Relaxed structures: F-43m InAs(100) on Fd-3m Si(100)

4 cells of InAs(100) on 5 of Si(100), with [01-1] along [01-3]; the film is strained by −0.3% and −0.3% in the plane and +0.4% along its normal. The learned potential PET-MAD placed the film on the substrate, for up to three pairs of terminations. DFT then relaxed up to 6 Å on each side of the interface, with the rest of the substrate held and the rest of the film rigid, and the same atoms of each slab alone.

The strained slab of F-43m InAs(100) alone (32 As and 32 In atoms), relaxed in r2SCAN+rVV10:
64
Lattice="3.8403 7.6806 0 -7.6806 3.8403 0 0 0 38.4" pbc="T T F"
As -0.859 1.447 6.627
As -3.108 7.371 6.623
In -0.315 2.998 8.536
In -3.725 5.848 8.531
In 2.079 7.748 8.53
In -2.249 8.763 8.537
As -2.02 4.42 9.992
As -5.856 6.34 10.025
As -0.083 8.255 9.992
As -3.929 10.173 10.025
In -1.031 6.327 11.549
In -2.981 2.502 11.552
In -6.794 4.407 11.561
In -4.9 8.26 11.563
As -1.048 1.531 13.087
As -4.888 3.451 13.087
As 0.872 5.372 13.087
As -2.968 7.292 13.087
In -0.088 3.451 14.614
In -3.928 5.372 14.614
In 1.832 7.292 14.614
In -2.008 9.212 14.614
As -2.008 4.411 16.142
As -5.848 6.332 16.142
As -0.088 8.252 16.142
As -3.928 10.172 16.142
In -2.968 2.491 17.67
In -6.809 4.411 17.67
In -1.048 6.332 17.67
In -4.888 8.252 17.67
As -1.048 1.531 19.198
As -4.888 3.451 19.198
As 0.872 5.372 19.198
As -2.968 7.292 19.198
In -0.088 3.451 20.725
In -3.928 5.372 20.725
In 1.832 7.292 20.725
In -2.008 9.212 20.725
As -2.008 4.411 22.253
As -5.848 6.332 22.253
As -0.088 8.252 22.253
As -3.928 10.172 22.253
In -2.968 2.491 23.78
In -6.809 4.411 23.78
In -1.048 6.332 23.78
In -4.888 8.252 23.78
As -1.048 1.531 25.308
As -4.888 3.451 25.308
As 0.872 5.372 25.308
As -2.968 7.292 25.308
In -0.102 3.432 26.827
In -3.921 5.395 26.825
In 1.84 7.315 26.825
In -2.023 9.193 26.827
As -2.011 4.418 28.38
As -5.848 6.336 28.377
As -0.088 8.256 28.377
As -3.931 10.178 28.38
In -3.423 2.725 29.83
In -6.358 4.196 29.83
In -0.598 6.116 29.83
In -5.343 8.486 29.83
As -4.917 3.409 31.755
As 0.844 5.33 31.755

The interface (32 As, 10 H, 32 In and 85 Si atoms), relaxed in r2SCAN+rVV10:
159
Lattice="3.8403 7.6806 0 -7.6806 3.8403 0 0 0 60.48" pbc="T T F"
H -1.918 1.659 6.789
H -5.758 5.5 6.789
H -1.918 5.5 6.789
H 1.923 5.5 6.789
H -1.918 9.34 6.789
H -5.766 3.691 7.939
H -1.926 3.691 7.939
H -5.766 7.531 7.939
H -1.926 7.531 7.939
H 1.915 7.531 7.939
Si -1.921 2.223 8.163
Si -5.761 6.063 8.163
Si -1.92 6.063 8.163
Si 1.92 6.063 8.163
Si -1.921 9.904 8.163
Si -0.001 1.895 9.454
Si -3.842 5.736 9.454
Si -0.001 5.736 9.454
Si -3.842 9.576 9.454
Si -0.001 9.576 9.454
Si -3.84 3.818 10.81
Si 0 3.818 10.81
Si -3.84 7.658 10.81
Si 0 7.658 10.81
Si -3.84 11.498 10.81
Si -5.761 3.842 12.166
Si -1.921 3.842 12.166
Si 1.92 3.842 12.166
Si -1.921 7.683 12.166
Si 1.92 7.683 12.166
Si -1.92 1.92 13.521
Si -5.76 5.76 13.521
Si -1.92 5.76 13.521
Si 1.92 5.76 13.521
Si -1.92 9.601 13.521
Si -3.84 1.92 14.879
Si 0 1.92 14.879
Si -3.84 5.76 14.879
Si 0 5.76 14.879
Si -3.84 9.601 14.879
Si 0 0 16.236
Si -3.84 3.84 16.236
Si 0 3.84 16.236
Si -3.84 7.681 16.236
Si 0 7.681 16.236
Si -5.76 3.84 17.594
Si -1.92 3.84 17.594
Si 1.92 3.84 17.594
Si -1.92 7.681 17.594
Si 1.92 7.681 17.594
Si -1.92 1.92 18.952
Si -5.76 5.76 18.952
Si -1.92 5.76 18.952
Si 1.92 5.76 18.952
Si -1.92 9.601 18.952
Si -3.84 1.92 20.31
Si 0 1.92 20.31
Si -3.84 5.76 20.31
Si 0 5.76 20.31
Si -3.84 9.601 20.31
Si 0 0 21.667
Si -3.84 3.84 21.667
Si 0 3.84 21.667
Si -3.84 7.681 21.667
Si 0 7.681 21.667
Si -5.76 3.84 23.025
Si -1.92 3.84 23.025
Si 1.92 3.84 23.025
Si -1.92 7.681 23.025
Si 1.92 7.681 23.025
Si -1.92 1.92 24.383
Si -5.76 5.76 24.383
Si -1.92 5.76 24.383
Si 1.92 5.76 24.383
Si -1.92 9.601 24.383
Si -0.003 2.012 25.71
Si -3.817 5.665 25.747
Si -3.849 9.528 25.692
Si -3.83 1.937 25.792
Si -0.02 5.81 25.764
Si -0.001 0.007 26.866
Si -3.843 7.581 27.044
Si -0.054 3.919 27.151
Si -0.008 7.716 27.174
Si -3.808 3.809 27.254
Si 2.059 7.656 28.335
Si -5.905 3.853 28.359
Si -5.749 7.637 28.39
Si -1.99 7.714 28.501
Si -1.889 3.878 28.736
Si 2.622 5.711 29.526
Si -6.478 5.753 29.623
Si -2.664 9.66 29.685
Si -1.207 1.773 29.784
Si -1.722 5.961 30.004
In 0.701 6.119 31.127
In -4.978 4.894 31.487
As 1.912 8.421 31.935
As -3.061 6.531 31.992
As -1.885 10.095 31.977
As 0.087 3.835 32.237
In -3.808 11.233 33.447
In 0.111 9.262 33.619
In -1.558 5.213 33.712
In -5.624 7.401 33.802
As -2.7 3.404 35.222
As -6.473 5.279 35.154
As -0.715 7.266 35.174
As -4.511 9.301 35.162
In -0.729 2.457 36.711
In -4.57 4.377 36.711
In 1.191 6.297 36.711
In -2.65 8.217 36.711
As 0.231 4.377 38.239
As -3.61 6.297 38.239
As 2.151 8.217 38.239
As -1.69 10.137 38.239
In -1.69 5.337 39.766
In -5.53 7.257 39.766
In 0.231 9.177 39.766
In -3.61 11.097 39.766
As -2.65 3.417 41.294
As -6.49 5.337 41.294
As -0.729 7.257 41.294
As -4.57 9.177 41.294
In -0.729 2.457 42.822
In -4.57 4.377 42.822
In 1.191 6.297 42.822
In -2.65 8.217 42.822
As 0.231 4.377 44.349
As -3.61 6.297 44.349
As 2.151 8.217 44.349
As -1.69 10.137 44.349
In -1.69 5.337 45.877
In -5.53 7.257 45.877
In 0.231 9.177 45.877
In -3.61 11.097 45.877
As -2.65 3.417 47.405
As -6.49 5.337 47.405
As -0.729 7.257 47.405
As -4.57 9.177 47.405
In -0.729 2.457 48.932
In -4.57 4.377 48.932
In 1.191 6.297 48.932
In -2.65 8.217 48.932
As 0.233 4.368 50.446
As -3.601 6.301 50.446
As 2.159 8.222 50.446
As -1.688 10.128 50.446
In -1.684 5.34 51.99
In -5.524 7.26 51.988
In 0.237 9.18 51.988
In -3.604 11.101 51.99
As -2.959 3.575 53.595
As -6.179 5.187 53.593
As -0.419 7.107 53.593
As -4.879 9.336 53.595
In -0.729 2.459 53.718
In -2.649 8.219 53.718

The strained slab of F-43m InAs(100) alone (32 As and 32 In atoms), relaxed in r2SCAN+rVV10:
64
Lattice="3.8403 7.6806 0 -7.6806 3.8403 0 0 0 35.84" pbc="T T F"
In -4.563 4.372 6.92
In 1.197 6.292 6.92
As -1.527 0.843 7.113
As 0.081 4.061 7.113
As -3.447 6.603 7.113
As -1.839 9.821 7.113
In -1.683 5.332 8.74
In -5.523 7.252 8.74
In 0.237 9.172 8.74
In -3.603 11.093 8.74
As -2.647 3.414 10.287
As -6.477 5.329 10.287
As -0.716 7.249 10.287
As -4.567 9.175 10.287
In -0.721 2.453 11.811
In -4.561 4.373 11.811
In 1.199 6.293 11.811
In -2.641 8.213 11.811
As 0.239 4.373 13.339
As -3.601 6.293 13.339
As 2.159 8.213 13.339
As -1.681 10.133 13.339
In -1.681 5.333 14.866
In -5.521 7.253 14.866
In 0.239 9.173 14.866
In -3.601 11.093 14.866
As -2.641 3.413 16.394
As -6.481 5.333 16.394
As -0.721 7.253 16.394
As -4.561 9.173 16.394
In -0.721 2.453 17.922
In -4.561 4.373 17.922
In 1.199 6.293 17.922
In -2.641 8.213 17.922
As 0.239 4.373 19.449
As -3.601 6.293 19.449
As 2.159 8.213 19.449
As -1.681 10.133 19.449
In -1.681 5.333 20.977
In -5.521 7.253 20.977
In 0.239 9.173 20.977
In -3.601 11.093 20.977
As -2.641 3.413 22.505
As -6.481 5.333 22.505
As -0.721 7.253 22.505
As -4.561 9.173 22.505
In -0.721 2.453 24.032
In -4.561 4.373 24.032
In 1.199 6.293 24.032
In -2.641 8.213 24.032
As 0.241 4.364 25.546
As -3.593 6.297 25.546
As 2.168 8.218 25.546
As -1.679 10.124 25.546
In -1.675 5.336 27.09
In -5.515 7.256 27.088
In 0.245 9.176 27.088
In -3.595 11.096 27.09
As -2.95 3.571 28.695
As -6.17 5.183 28.693
As -0.41 7.103 28.693
As -4.87 9.332 28.695
In -0.72 2.455 28.818
In -2.64 8.215 28.818
